Relaxed point defects in SrLa2Ta2N6 (I4/mmm)

Each is one defect in a periodic cell, named by the atoms that it adds and removes. Nearby atoms may have rearranged, and its site needn't be the most stable one. Unless it was free, the lattice is the bulk crystal's, which may come from another functional.

Sr in place of one La atom (La17N54Sr10Ta18, charge -1), loosely relaxed in r2SCAN:
99
Lattice="12.2364 0 0 0 12.2364 0 6.1182 6.1182 10.1844" pbc="T T T"
Sr 4.08 0 0.002
Sr 0.004 4.079 0
Sr 4.074 4.074 0.011
Sr 8.161 4.074 0.006
Sr 0.002 8.156 0.002
Sr 4.075 8.16 0.007
Sr 8.161 8.162 0.006
Sr 12.236 12.234 0.038
N 4.081 2.045 1.82
N 8.157 2.043 1.816
N 12.237 2.072 1.781
N 2.049 4.078 1.814
N 6.122 4.077 1.832
N 10.193 4.078 1.81
N 4.082 6.116 1.837
N 8.16 6.115 1.829
N 12.239 6.116 1.803
N 2.053 8.152 1.816
N 6.123 8.154 1.834
N 10.189 8.151 1.812
N 4.084 10.185 1.815
N 8.158 10.186 1.811
N 12.24 10.156 1.79
N 2.078 12.232 1.79
N 6.122 12.234 1.804
N 10.161 12.233 1.79
Ta 2.024 2.023 2.123
Ta 6.12 2.036 2.117
Ta 10.212 2.023 2.123
Ta 2.04 6.115 2.118
Ta 6.12 6.116 2.135
Ta 10.2 6.113 2.114
Ta 2.028 10.207 2.128
Ta 6.12 10.195 2.119
Ta 10.213 10.206 2.121
La 4.06 4.061 3.645
La 8.182 4.052 3.647
La 4.067 8.172 3.647
La 12.236 8.159 3.646
La 4.08 12.233 3.647
La 12.238 4.071 3.652
La 8.178 8.175 3.652
La 8.163 12.235 3.652
Sr 12.237 12.233 3.704
N 6.129 6.109 4.045
N 10.216 6.115 4.031
N 14.256 6.119 4.035
N 10.149 10.148 4.031
N 14.327 10.147 4.038
N 6.126 10.217 4.035
N 6.117 14.258 4.034
N 10.166 14.321 4.033
N 14.314 14.318 4.035
N 4.082 4.079 6.139
N 8.157 4.084 6.14
N 12.228 4.057 6.142
N 4.078 8.159 6.139
N 8.153 8.161 6.142
N 12.238 8.185 6.139
N 4.049 12.24 6.137
N 8.196 12.235 6.144
N 12.22 12.238 6.207
La 6.118 6.121 6.528
La 10.19 6.124 6.52
La 14.283 6.113 6.523
La 6.116 10.195 6.525
La 10.215 10.206 6.516
La 14.262 10.209 6.529
La 6.124 14.278 6.52
La 10.204 14.265 6.518
La 14.261 14.27 6.525
Ta 16.316 16.316 8.05
Ta 8.158 8.156 8.052
Ta 12.236 8.165 8.052
Ta 16.318 8.156 8.05
Ta 8.165 12.237 8.059
Ta 12.235 12.234 8.095
Ta 16.309 12.235 8.051
Ta 8.158 16.315 8.05
Ta 12.237 16.308 8.057
N 12.232 6.122 8.332
N 14.274 8.159 8.35
N 8.155 10.199 8.349
N 6.116 12.242 8.33
N 16.314 14.279 8.349
N 6.115 16.318 8.35
N 8.155 6.12 8.353
N 16.31 6.121 8.352
N 6.116 8.164 8.352
N 10.195 8.162 8.354
N 12.231 10.193 8.397
N 16.312 10.198 8.352
N 10.188 12.239 8.402
N 14.28 12.243 8.385
N 8.151 14.28 8.354
N 12.23 14.284 8.39
N 10.195 16.324 8.354
N 14.274 16.322 8.351
Sr 14.276 18.352 10.183

Sr in place of one Ta atom (La18N54Sr10Ta17, charge -3), loosely relaxed in r2SCAN:
99
Lattice="12.2364 0 0 0 12.2364 0 6.1182 6.1182 10.1844" pbc="T T T"
N 8.148 6.113 1.574
N 6.122 8.142 1.646
N 6.121 4.091 1.664
N 4.1 6.113 1.727
N 8.164 2.023 1.759
N 2.035 4.073 1.829
N 10.205 4.076 1.784
N 2.032 8.16 1.802
N 10.206 8.155 1.783
N 4.081 10.196 1.823
N 8.162 10.205 1.762
N 2.05 12.234 1.849
N 4.082 2.033 1.851
N 12.233 2.044 1.862
N 12.233 10.186 1.881
N 10.196 12.233 1.88
N 12.227 6.114 1.999
N 6.118 12.234 1.999
Ta 10.201 2.032 2.147
Ta 6.13 2.069 2.093
Ta 2.062 6.121 2.107
Ta 6.136 6.121 2.053
Ta 10.151 6.116 2.07
Ta 6.126 10.165 2.087
Ta 2.022 2.021 2.17
Ta 2.026 10.211 2.164
Ta 10.199 10.201 2.15
La 4.094 4.093 3.652
La 8.158 4.08 3.688
La 12.22 4.097 3.656
La 4.087 8.149 3.66
La 12.222 8.138 3.657
La 8.162 8.158 3.689
La 4.107 12.231 3.657
La 8.144 12.233 3.666
La 12.22 12.236 3.748
N 6.187 6.121 3.954
N 9.978 6.115 3.972
N 14.432 6.134 4.003
N 6.157 10.005 3.987
N 10.123 10.133 4.049
N 10.143 14.329 4.048
N 6.177 14.462 3.992
N 14.309 10.179 4.066
N 14.281 14.272 4.074
N 12.032 12.205 6.023
N 4.204 4.186 6.084
N 8.05 4.206 6.104
N 12.207 4.386 6.107
N 12.178 7.868 6.112
N 4.215 8.048 6.083
N 8.059 8.044 6.109
N 4.468 12.246 6.093
N 7.951 12.222 6.128
La 10.141 6.119 6.445
La 6.125 6.121 6.489
La 14.302 6.123 6.468
La 6.137 10.159 6.458
La 6.138 14.311 6.457
La 10.373 10.393 6.64
La 14.096 10.333 6.671
La 10.372 14.073 6.655
La 14.123 14.16 6.668
Ta 12.206 8.048 8.042
Ta 8.145 8.143 8.024
Ta 16.33 8.144 7.993
Ta 16.43 12.239 8.008
Ta 8.149 16.327 8.016
Ta 16.336 16.335 7.996
Ta 12.217 16.427 8.034
Ta 8.053 12.229 8.069
N 14.464 12.237 8.14
N 14.301 8.102 8.244
N 12.25 9.987 8.296
N 8.088 10.16 8.318
N 16.356 10.172 8.276
N 8.088 14.312 8.291
N 16.351 14.304 8.283
N 12.243 14.483 8.27
N 10.161 16.379 8.324
N 14.302 16.368 8.254
N 8.118 6.119 8.407
N 16.334 6.119 8.391
N 6.112 8.129 8.398
N 10.157 8.098 8.352
N 9.971 12.242 8.407
N 6.113 16.342 8.403
N 12.244 6.118 8.693
N 6.111 12.239 8.695
Sr 12.268 12.24 9.08
Sr 14.326 6.118 10.148
Sr 6.112 14.328 10.149
Sr 6.117 6.118 10.161
Sr 10.143 6.117 10.157
Sr 6.11 10.145 10.151
Sr 10.092 10.107 10.17
Sr 14.37 10.076 10.179
Sr 10.091 14.364 10.172
Sr 14.375 14.393 10.181

La in place of one N atom (La19N53Sr9Ta18, charge +2), loosely relaxed in r2SCAN:
99
Lattice="12.2364 0 0 0 12.2364 0 6.1182 6.1182 10.1844" pbc="T T T"
Sr 4.077 4.096 0.034
Sr 8.205 4.082 0.033
Sr 12.22 4.127 0.007
Sr 12.224 8.103 0
Sr 4.099 8.151 0.027
Sr 8.179 8.156 0.024
Sr 4.079 12.226 0.024
Sr 8.199 12.232 0.014
Sr 12.235 12.232 0.01
N 4.085 2.086 1.701
N 6.139 4.099 1.693
N 4.076 10.152 1.727
N 8.167 2.011 1.846
N 2.02 4.103 1.765
N 10.211 4.084 1.813
N 4.078 6.123 1.754
N 8.174 6.119 1.812
N 2.016 8.139 1.8
N 6.142 8.132 1.753
N 12.241 1.996 1.91
N 12.241 6.122 1.921
N 10.215 8.16 1.871
N 8.179 10.228 1.876
N 12.235 10.25 1.91
N 2.086 12.243 1.857
N 6.056 12.242 1.851
Ta 6.087 2.135 2.044
Ta 6.128 6.107 2.047
Ta 6.082 10.103 2.042
Ta 2.099 2.12 2.079
Ta 2.056 6.113 2.127
Ta 2.09 10.118 2.09
Ta 10.202 6.115 2.165
Ta 10.204 2.079 2.263
Ta 10.208 10.171 2.29
N 10.199 12.249 2.428
La 7.773 12.23 3.452
La 12.607 12.247 3.471
La 4.113 12.238 3.612
La 4.097 4.11 3.71
La 8.149 4.111 3.717
La 12.248 4.104 3.725
La 4.111 8.115 3.695
La 8.13 8.11 3.699
La 12.256 8.122 3.703
N 6.095 6.115 3.988
N 14.372 6.101 4.044
N 6.039 10.083 3.965
N 14.376 10.171 4.015
N 14.406 14.333 3.998
N 6.048 14.421 3.963
N 10.159 6.1 4.083
N 10.234 9.951 4.201
N 10.167 14.585 4.162
La 10.176 12.303 5.145
N 7.843 12.227 6.011
N 4.426 12.253 6.053
N 4.114 4.161 6.195
N 8.082 4.212 6.23
N 8.088 8.021 6.235
N 4.114 8.06 6.192
N 12.328 4.207 6.256
N 12.311 7.983 6.254
La 6.123 6.111 6.49
La 14.323 6.111 6.519
La 14.322 10.086 6.541
La 6.126 10.19 6.468
La 6.116 14.288 6.454
La 14.293 14.387 6.536
La 10.193 6.107 6.584
La 10.207 9.816 6.741
La 10.26 14.692 6.763
N 10.231 12.212 7.637
N 14.246 12.229 7.778
Ta 16.382 12.243 7.933
Ta 8.147 12.251 7.918
Ta 12.248 12.223 8.028
Ta 16.353 8.144 8.111
Ta 16.351 16.319 8.117
Ta 8.086 8.116 8.156
Ta 12.323 8.076 8.166
Ta 8.099 16.357 8.153
Ta 12.326 16.389 8.194
N 8.219 10.204 8.333
N 12.223 10.213 8.301
N 16.272 10.217 8.283
N 16.283 14.246 8.318
N 12.225 14.263 8.328
N 10.206 8.083 8.38
N 6.139 12.213 8.387
N 8.224 14.239 8.35
N 10.203 16.39 8.41
N 8.099 6.113 8.513
N 16.342 6.109 8.488
N 6.103 8.197 8.5
N 14.317 8.156 8.45
N 6.115 16.262 8.488
N 14.324 16.311 8.458
N 12.291 6.119 8.586

La in place of one N atom (La19N53Sr9Ta18, charge +4), loosely relaxed in r2SCAN:
99
Lattice="12.2364 0 0 0 12.2364 0 6.1182 6.1182 10.1844" pbc="T T T"
Sr 4.078 4.083 0.041
Sr 8.216 4.077 0.042
Sr 12.222 4.127 0.008
Sr 12.219 8.109 0.008
Sr 4.074 8.151 0.04
Sr 8.215 8.158 0.042
Sr 4.074 12.234 0.026
Sr 8.204 12.237 0.006
Sr 12.237 12.237 0.006
N 4.08 2.083 1.717
N 6.143 4.102 1.694
N 4.082 6.115 1.725
N 6.146 8.129 1.689
N 4.079 10.147 1.713
N 2.013 4.099 1.771
N 10.215 4.074 1.848
N 8.173 6.112 1.804
N 2.014 8.135 1.767
N 8.178 2.006 1.866
N 12.234 1.976 1.902
N 12.243 6.118 1.941
N 10.213 8.156 1.851
N 8.172 10.228 1.858
N 12.23 10.254 1.918
N 2.087 12.234 1.86
N 6.046 12.234 1.862
Ta 6.084 2.14 2.048
Ta 6.127 6.119 2.045
Ta 6.079 10.095 2.047
Ta 2.095 2.123 2.086
Ta 2.061 6.116 2.118
Ta 2.093 10.109 2.087
Ta 10.199 6.116 2.169
Ta 10.213 2.07 2.281
Ta 10.207 10.163 2.283
N 10.192 12.234 2.45
La 7.757 12.234 3.431
La 12.607 12.235 3.449
La 4.097 12.236 3.615
La 4.105 4.115 3.708
La 8.136 4.125 3.712
La 12.26 4.12 3.714
La 4.098 8.12 3.712
La 8.139 8.112 3.715
La 12.26 8.112 3.712
N 6.107 6.118 3.978
N 14.384 6.118 4.034
N 6.034 10.048 3.958
N 14.379 10.135 4.005
N 14.373 14.332 4.005
N 6.042 14.42 3.958
N 10.134 6.112 4.081
N 10.22 9.939 4.199
N 10.244 14.528 4.198
La 10.125 12.236 5.103
N 7.866 12.23 6.005
N 4.397 12.249 6.066
N 4.125 4.168 6.204
N 8.08 4.205 6.25
N 4.124 8.06 6.202
N 12.309 4.277 6.258
N 8.086 8.039 6.251
N 12.304 7.965 6.258
La 6.122 6.12 6.488
La 14.33 6.119 6.503
La 6.114 10.179 6.46
La 6.112 14.301 6.46
La 14.337 14.379 6.55
La 10.19 6.118 6.579
La 14.329 10.096 6.556
La 10.209 9.8 6.75
La 10.209 14.674 6.753
N 10.239 12.239 7.602
N 14.253 12.245 7.841
Ta 8.14 12.236 7.923
Ta 16.386 12.24 7.945
Ta 12.25 12.237 8.019
Ta 16.352 8.143 8.12
Ta 16.353 16.328 8.123
Ta 8.085 8.114 8.168
Ta 12.323 8.068 8.164
N 12.223 10.222 8.247
N 12.216 14.259 8.246
Ta 8.084 16.364 8.167
Ta 12.328 16.403 8.163
N 8.237 10.221 8.348
N 16.29 10.223 8.293
N 8.235 14.252 8.333
N 16.294 14.259 8.315
N 10.209 8.096 8.401
N 6.153 12.237 8.384
N 14.317 16.305 8.448
N 10.205 16.384 8.394
N 8.108 6.122 8.525
N 16.344 6.119 8.503
N 6.108 8.209 8.5
N 14.316 8.173 8.45
N 6.112 16.272 8.506
N 12.29 6.12 8.607

La in place of one N atom (La19N53Sr9Ta18, charge +6), loosely relaxed in r2SCAN:
99
Lattice="12.2364 0 0 0 12.2364 0 6.1182 6.1182 10.1844" pbc="T T T"
La 11.878 2.039 0.654
N 1.336 12.92 1.529
N 4.179 2.012 1.627
N 1.662 3.92 1.664
N 12.271 10.182 1.709
N 3.99 10.375 1.712
N 10.3 3.841 1.813
N 4.028 5.975 1.773
N 8.174 6.117 1.799
N 12.222 6.187 1.763
N 6.046 8.157 1.766
N 8.171 10.207 1.819
N 10.297 12.518 1.787
N 6.216 4.034 1.935
N 10.203 8.165 1.861
N 6.216 12.273 1.946
N 2.095 8.103 1.994
Ta 2.035 6.053 2.113
Ta 6.073 6.094 2.063
Ta 10.193 6.13 2.088
Ta 2.034 10.016 2.084
Ta 6.046 10.208 2.06
Ta 10.199 10.157 2.076
Ta 2.361 2.174 2.174
Ta 6.071 2.029 2.37
Ta 9.86 2.049 2.592
N 8.049 2.036 3.07
La 8.112 8.163 3.628
La 4.128 8.112 3.72
La 12.191 8.118 3.677
La 12.308 12.184 3.713
La 12.25 4.158 3.801
La 8.069 4.384 3.796
La 8.067 11.919 3.778
La 4.058 12.171 3.804
La 4.116 4.137 3.857
N 14.268 5.966 3.994
N 10.206 6.12 3.983
N 6.083 6.172 3.988
N 6.046 10.129 3.976
N 10.233 10.193 3.964
N 14.263 10.305 3.956
N 10.978 14.277 4.128
N 14.443 14.28 4.079
N 5.475 14.267 4.167
N 8.325 3.978 6.105
N 8.006 8.168 6.136
N 3.923 11.983 6.136
N 8.342 12.302 6.102
N 12.305 4.209 6.202
N 3.955 4.33 6.157
N 4.131 8.145 6.192
N 12.322 8.128 6.152
N 12.33 12.121 6.177
La 10.237 6.113 6.542
La 14.251 6.109 6.511
La 6.106 6.163 6.536
La 6.095 10.141 6.524
La 10.242 10.194 6.523
La 14.25 10.193 6.478
La 6.148 14.267 6.507
La 10.309 14.263 6.459
La 14.252 14.268 6.507
Ta 8.176 8.16 8.04
Ta 16.273 12.216 8.009
Ta 8.254 12.271 7.994
Ta 8.249 16.258 7.999
Ta 16.28 16.315 8.025
Ta 12.258 8.151 8.071
Ta 16.265 8.154 8.105
Ta 12.272 12.213 8.081
N 6.132 12.324 8.134
Ta 12.261 16.332 8.104
N 10.189 8.158 8.241
N 16.287 14.266 8.171
N 6.136 16.202 8.152
N 8.169 6.075 8.264
N 8.161 10.227 8.288
N 12.264 14.27 8.302
N 12.247 6.14 8.446
N 14.31 8.152 8.447
N 12.259 10.163 8.406
N 10.247 12.21 8.353
N 14.295 12.201 8.436
N 8.208 14.261 8.43
N 10.239 16.32 8.36
N 14.295 16.342 8.439
N 16.396 6.122 8.473
N 16.397 10.183 8.47
N 6.154 8.151 8.585
Sr 6.216 10.754 9.909
Sr 6.212 17.814 9.884
Sr 10.209 6.164 10.106
Sr 10.242 10.174 10.107
Sr 14.293 10.242 10.127
Sr 6.106 14.265 10.088
Sr 10.223 14.255 10.106
Sr 14.258 14.268 10.148
Sr 14.291 18.307 10.139

La in place of one N atom (La19N53Sr9Ta18, charge +3, atomic moments summing to 0.4 μB), loosely relaxed in r2SCAN:
99
Lattice="12.2364 0 0 0 12.2364 0 6.1182 6.1182 10.1844" pbc="T T T"
Sr 4.084 4.097 0.036
Sr 8.208 4.083 0.038
Sr 12.22 4.127 0.007
Sr 4.099 8.146 0.031
Sr 12.22 8.105 0.004
Sr 8.189 8.153 0.033
Sr 4.077 12.23 0.027
Sr 8.201 12.234 0.01
Sr 12.237 12.233 0.007
N 4.082 2.087 1.707
N 6.141 4.099 1.691
N 6.144 8.131 1.734
N 4.076 10.149 1.721
N 8.17 2.008 1.848
N 2.016 4.101 1.763
N 10.212 4.079 1.828
N 4.077 6.12 1.752
N 8.177 6.116 1.812
N 2.015 8.137 1.791
N 12.236 1.99 1.907
N 12.241 6.122 1.926
N 10.213 8.159 1.868
N 8.175 10.229 1.867
N 12.23 10.25 1.913
N 2.085 12.24 1.851
N 6.05 12.24 1.856
Ta 6.085 2.138 2.041
Ta 6.13 6.111 2.039
Ta 6.079 10.1 2.042
Ta 2.097 2.121 2.081
Ta 2.057 6.113 2.123
Ta 2.092 10.115 2.089
Ta 10.201 6.114 2.168
Ta 10.204 2.076 2.269
Ta 10.207 10.169 2.287
N 10.196 12.244 2.429
La 7.77 12.231 3.443
La 12.608 12.244 3.454
La 4.096 12.235 3.614
La 4.102 4.113 3.708
La 8.139 4.113 3.715
La 12.254 4.113 3.719
La 4.108 8.115 3.697
La 8.132 8.113 3.703
La 12.258 8.114 3.706
N 6.104 6.113 3.981
N 14.369 6.102 4.041
N 6.035 10.074 3.961
N 14.375 10.158 4.01
N 14.394 14.336 3.999
N 6.046 14.419 3.957
N 10.148 6.101 4.084
N 10.227 9.956 4.203
N 10.187 14.558 4.177
La 10.148 12.278 5.12
N 7.864 12.231 6.009
N 4.423 12.258 6.058
N 4.12 4.163 6.199
N 8.082 4.211 6.24
N 8.088 8.03 6.243
N 4.119 8.056 6.194
N 12.32 4.228 6.26
N 12.308 7.977 6.256
La 6.121 6.116 6.486
La 14.327 6.11 6.511
La 6.12 10.187 6.462
La 6.119 14.296 6.453
La 14.302 14.382 6.543
La 10.193 6.112 6.584
La 14.32 10.094 6.55
La 10.207 9.811 6.747
La 10.243 14.683 6.759
N 10.238 12.222 7.633
N 14.248 12.234 7.802
Ta 8.146 12.247 7.925
Ta 16.382 12.242 7.937
Ta 16.352 8.143 8.112
Ta 12.25 12.23 8.055
Ta 16.352 16.322 8.12
Ta 8.084 8.116 8.162
Ta 12.323 8.072 8.165
Ta 8.092 16.36 8.16
Ta 12.329 16.396 8.186
N 8.229 10.21 8.339
N 12.227 10.213 8.274
N 16.281 10.22 8.281
N 8.233 14.244 8.345
N 16.289 14.249 8.318
N 12.224 14.265 8.302
N 10.207 8.09 8.39
N 14.317 8.161 8.449
N 6.148 12.223 8.384
N 10.204 16.387 8.401
N 8.106 6.116 8.519
N 16.344 6.113 8.493
N 6.105 8.201 8.5
N 6.115 16.264 8.499
N 14.323 16.309 8.453
N 12.29 6.119 8.595

La in place of one Ta atom (La19N54Sr9Ta17, charge -2), loosely relaxed in r2SCAN:
99
Lattice="12.2364 0 0 0 12.2364 0 6.1182 6.1182 10.1844" pbc="T T T"
Sr 3.987 3.929 0.025
Sr 8.222 3.995 -0.001
Sr 3.995 8.305 0.02
N 8.169 6.112 1.581
N 8.169 2.034 1.666
N 8.169 10.195 1.657
N 2.049 12.235 1.746
N 10.211 4.068 1.79
N 12.222 6.116 1.782
N 6.107 8.154 1.844
N 10.211 8.165 1.774
N 6.123 12.234 1.757
N 10.194 12.233 1.8
N 4.09 2.018 1.919
N 12.227 2.036 1.881
N 2.045 4.057 1.902
N 6.109 4.081 1.873
N 2.046 8.173 1.914
N 4.091 10.21 1.911
N 12.23 10.194 1.895
Ta 10.19 6.119 2.046
Ta 6.165 2.028 2.089
Ta 10.183 2.028 2.098
N 4.093 6.115 2.15
Ta 6.162 6.118 2.127
Ta 6.165 10.208 2.081
Ta 10.182 10.201 2.095
Ta 2.016 1.992 2.178
Ta 2.017 6.116 2.173
Ta 2.024 10.244 2.18
La 4.107 4.049 3.612
La 4.114 8.188 3.612
La 8.17 4.087 3.658
La 12.205 4.093 3.654
La 8.17 8.147 3.657
La 12.204 8.142 3.652
La 4.138 12.234 3.665
La 8.166 12.235 3.698
La 12.181 12.234 3.762
N 6.416 6.131 4.014
N 10.139 6.123 3.967
N 6.283 10.217 3.988
N 10.045 10.17 3.998
N 6.284 14.241 3.995
N 10.057 14.289 4.002
N 14.037 6.109 4.063
N 14.284 10.343 4.084
N 14.269 14.134 4.083
N 12.077 3.938 6.098
N 4.241 4.131 6.073
N 8.154 4.149 6.107
N 4.238 8.113 6.075
N 8.141 8.095 6.106
N 12.1 8.327 6.1
N 4.542 12.238 6.075
N 11.709 12.229 6.088
N 8.267 12.236 6.179
La 10.178 10.245 6.426
La 10.181 14.22 6.429
La 6.156 6.122 6.474
La 10.133 6.119 6.486
La 14.306 6.115 6.538
La 6.18 10.196 6.476
La 6.18 14.273 6.478
La 14.242 10.177 6.566
La 14.24 14.295 6.573
N 14.429 12.237 7.868
Ta 8.152 8.145 8.03
Ta 12.187 8.129 8.03
Ta 16.365 8.148 7.988
Ta 16.423 12.237 7.962
Ta 8.155 16.329 8.03
Ta 12.182 16.349 8.025
Ta 16.365 16.328 7.985
N 14.309 8.107 8.138
N 14.303 16.368 8.133
Ta 8.126 12.236 8.158
N 16.326 6.119 8.335
N 8.102 10.15 8.285
N 16.327 10.194 8.281
N 8.104 14.324 8.284
N 16.323 14.284 8.283
N 8.093 6.119 8.357
N 12.254 6.122 8.35
N 6.115 8.145 8.409
N 10.147 8.074 8.363
N 6.118 16.329 8.402
N 10.148 16.403 8.379
La 12.124 12.225 8.474
N 6.147 12.24 8.569
N 12.255 9.92 8.748
N 12.258 14.536 8.698
N 9.829 12.237 9.046
Sr 14.288 6.117 10.141
Sr 6.121 6.118 10.164
Sr 10.177 6.119 10.172
Sr 6.12 10.177 10.167
Sr 6.122 14.297 10.167
Sr 14.332 14.351 10.182

Ta in place of one N atom (La18N53Sr9Ta19, charge +2), loosely relaxed in r2SCAN:
99
Lattice="12.2364 0 0 0 12.2364 0 6.1182 6.1182 10.1844" pbc="T T T"
Sr 4.095 4.09 0.033
Sr 8.166 4.073 0.032
Sr 12.228 4.13 0.003
Sr 4.095 8.146 0.022
Sr 12.225 8.11 0.001
Sr 8.171 8.167 0.032
Sr 4.076 12.236 0.026
Sr 8.219 12.232 0.013
Sr 12.214 12.234 0.019
N 4.074 2.078 1.727
N 6.134 4.096 1.74
N 4.075 10.164 1.722
N 10.218 12.241 1.707
N 2.022 4.1 1.82
N 4.079 6.125 1.768
N 8.199 6.117 1.791
N 2.017 8.148 1.791
N 6.14 8.147 1.758
N 2.039 12.238 1.842
N 6.08 12.245 1.816
N 8.169 2.042 1.882
N 12.208 6.118 1.891
N 8.173 10.208 1.888
N 12.236 2.041 1.988
Ta 6.091 2.091 2.048
Ta 6.123 6.116 2.03
Ta 6.083 10.146 2.044
N 12.234 10.206 1.953
Ta 2.085 2.081 2.099
Ta 2.064 6.124 2.109
N 10.204 8.224 2.117
Ta 2.085 10.155 2.096
N 10.204 4.014 2.162
Ta 10.195 6.121 2.249
Ta 10.203 10.277 2.249
Ta 10.192 1.944 2.277
La 7.895 12.235 3.491
La 12.467 12.247 3.539
La 4.112 12.241 3.64
La 4.116 4.087 3.677
La 8.077 4.13 3.674
La 12.314 4.119 3.666
La 4.106 8.145 3.671
La 8.085 8.113 3.665
La 12.318 8.117 3.68
N 6.14 6.119 3.978
N 14.308 6.153 4.031
N 6.045 10.099 3.968
N 14.396 10.168 4.018
N 14.416 14.292 4.022
N 6.025 14.397 3.971
N 10.145 6.144 4.148
N 10.185 10.683 4.194
N 10.164 13.738 4.211
Ta 10.159 12.178 5.552
N 4.472 12.233 6.046
N 8.024 12.228 5.988
N 4.106 4.088 6.172
N 8.1 4.157 6.212
N 12.307 4.173 6.236
N 12.306 8.05 6.236
N 4.153 8.147 6.176
N 8.066 8.082 6.224
La 6.126 10.175 6.444
La 6.125 6.113 6.49
La 14.318 6.122 6.524
La 14.315 10.058 6.509
La 6.126 14.298 6.451
La 14.307 14.412 6.507
La 10.202 6.113 6.598
La 10.24 14.705 6.73
La 10.235 9.765 6.766
N 14.23 12.234 7.634
N 10.216 12.249 7.656
Ta 8.146 12.227 7.936
Ta 12.256 12.237 7.948
Ta 16.379 12.235 7.919
Ta 16.36 8.159 8.097
Ta 8.096 16.344 8.144
Ta 16.354 16.31 8.094
Ta 8.085 8.123 8.156
Ta 12.333 8.092 8.174
Ta 12.327 16.381 8.176
N 16.338 6.116 8.343
N 12.215 10.217 8.329
N 6.156 12.24 8.336
N 12.216 14.244 8.321
N 8.216 14.254 8.346
N 10.203 8.077 8.391
N 14.323 8.157 8.431
N 8.223 10.218 8.379
N 16.261 10.247 8.354
N 16.265 14.228 8.354
N 14.318 16.315 8.44
N 10.206 16.391 8.399
N 8.093 6.119 8.456
N 12.287 6.119 8.514
N 6.102 8.21 8.513
N 6.107 16.271 8.474

Ta in place of one N atom (La18N53Sr9Ta19, charge +4), loosely relaxed in r2SCAN:
99
Lattice="12.2364 0 0 0 12.2364 0 6.1182 6.1182 10.1844" pbc="T T T"
Sr 4.076 4.066 0.023
Sr 8.203 4.066 0.041
Sr 12.22 4.13 0.003
Sr 8.17 8.161 0.03
Sr 4.074 12.234 0.032
Sr 8.225 12.234 0.011
Sr 12.213 12.23 0.03
Sr 4.086 8.162 0.063
N 4.079 2.076 1.709
N 6.148 4.087 1.692
N 4.083 6.104 1.735
N 4.072 10.16 1.72
N 10.215 12.235 1.705
N 2.004 4.086 1.772
N 8.196 6.126 1.777
N 2.028 8.137 1.843
N 6.134 8.126 1.75
N 2.04 12.238 1.845
N 6.073 12.235 1.829
N 8.164 2.024 1.861
N 12.211 6.129 1.928
N 8.178 10.185 1.902
N 12.235 2.018 1.984
Ta 6.084 2.096 2.049
N 10.21 4.011 1.985
Ta 6.12 6.088 2.042
Ta 6.07 10.123 2.045
N 12.231 10.193 2.006
Ta 2.091 2.082 2.098
Ta 2.069 6.099 2.115
Ta 2.082 10.157 2.113
Ta 10.193 1.975 2.213
Ta 10.185 6.097 2.258
N 10.201 8.225 2.279
Ta 10.198 10.309 2.316
La 7.86 12.189 3.463
La 12.488 12.249 3.549
La 4.107 12.231 3.642
La 4.103 4.086 3.698
La 8.104 4.098 3.705
La 12.286 4.102 3.686
La 4.101 8.13 3.682
La 8.056 8.099 3.658
La 12.332 8.104 3.651
N 6.122 6.086 3.976
N 14.369 6.079 4.029
N 6.038 10.09 3.96
N 14.404 10.191 4.03
N 14.414 14.309 4.015
N 6.033 14.407 3.96
N 10.11 5.94 4.142
N 10.174 13.982 4.183
N 10.182 10.818 4.255
Ta 10.069 12.456 5.463
N 8.006 12.274 5.963
N 4.474 12.266 6.051
N 4.136 4.069 6.199
N 12.268 8.027 6.238
N 4.149 8.127 6.179
N 8.111 8.08 6.228
N 8.057 4.137 6.252
N 12.34 4.202 6.257
La 6.116 14.303 6.424
La 6.122 6.104 6.497
La 14.325 6.11 6.515
La 14.338 10.059 6.514
La 6.12 10.173 6.456
La 14.315 14.412 6.506
La 10.195 6.114 6.602
La 10.205 9.769 6.664
La 10.229 14.754 6.808
N 10.23 12.192 7.509
N 14.239 12.235 7.65
Ta 12.249 12.234 7.896
Ta 16.372 12.239 7.917
Ta 8.142 12.267 7.926
Ta 16.36 8.151 8.093
Ta 16.356 16.306 8.117
Ta 8.099 8.132 8.153
Ta 12.311 8.088 8.153
Ta 8.075 16.36 8.178
Ta 12.344 16.391 8.184
N 8.251 10.219 8.325
N 16.275 10.244 8.322
N 12.198 10.254 8.282
N 6.177 12.214 8.331
N 12.206 14.23 8.327
N 16.348 6.107 8.356
N 10.208 8.08 8.402
N 14.314 8.166 8.421
N 8.268 14.221 8.435
N 16.281 14.219 8.391
N 10.217 16.401 8.419
N 8.097 6.111 8.461
N 12.298 6.124 8.523
N 6.108 8.208 8.501
N 6.111 16.245 8.522
N 14.325 16.301 8.466
Sr 6.127 14.211 10.179
